Relaxed surfaces of Pt2InSb (P-6m2)

Miller indices refer to the conventional cell with roughly a = 4.2 Å, c = 5.5 Å. A slab's termination, or an adsorbate's site, needn't be the most stable one. Unless it was free, the lattice is the bulk crystal's, which may come from another functional.

A (10-10) slab with CO added as an adsorbate (CIn4OPt8Sb4), relaxed in RPBE with the first 8 atoms held:
18
Lattice="4.223 5.5515 0 -4.223 5.5515 0 0 0 20.4354" pbc="T T F"
In -2.112 5.551 6.194
In 2.112 5.551 6.194
Pt 0 1.413 7.187
Pt 0 4.139 7.187
Pt 0 6.964 7.187
Pt 0 9.69 7.187
Sb -2.112 2.776 8.358
Sb 2.112 2.776 8.358
In 0.041 5.552 9.618
In 4.182 5.552 9.618
Pt 2.111 4.152 10.783
Pt 2.111 6.954 10.784
Pt -2.111 4.159 10.862
Pt -2.111 6.946 10.862
Sb 0 2.776 12.002
Sb -0.001 8.331 12.002
C -2.107 5.553 12.348
O -2.102 5.553 13.532

A (10-10) slab with CO added as an adsorbate (CIn4OPt8Sb4), relaxed in RPBE with the first 8 atoms held:
18
Lattice="4.223 5.5515 0 -4.223 5.5515 0 0 0 20.4354" pbc="T T F"
Sb 0 2.776 6.113
Sb 0 8.327 6.113
Pt -2.112 4.172 7.235
Pt 2.112 4.172 7.235
Pt -2.112 6.931 7.235
Pt 2.112 6.931 7.235
In 0 0 8.358
In 0 5.551 8.358
Sb -2.096 8.327 9.602
Sb 2.095 8.327 9.602
Pt 0 6.934 10.73
Pt 0 9.721 10.73
Pt 0 1.416 11.095
Pt 0 4.135 11.095
In -2.112 5.552 11.864
In 2.111 5.55 11.864
C -0.01 2.775 12.62
O -0.02 2.775 13.803

A (10-10) slab with CO added as an adsorbate (CIn4OPt8Sb4), relaxed in RPBE with the first 8 atoms held:
18
Lattice="4.223 5.5515 0 -4.223 5.5515 0 0 0 20.4354" pbc="T T F"
Sb 0 2.776 6.113
Sb 0 8.327 6.113
Pt -2.112 4.172 7.235
Pt 2.112 4.172 7.235
Pt -2.112 6.931 7.235
Pt 2.112 6.931 7.235
In 0 0 8.358
In 0 5.551 8.358
Sb -2.118 2.791 9.606
Sb 2.118 2.791 9.606
Pt 0 1.356 10.72
Pt 0 4.118 10.727
Pt 0 7.012 10.74
Pt 0 9.705 11.505
In -2.03 5.632 11.773
In 2.03 5.632 11.773
C 0 8.693 13.096
O 0 8.243 14.17
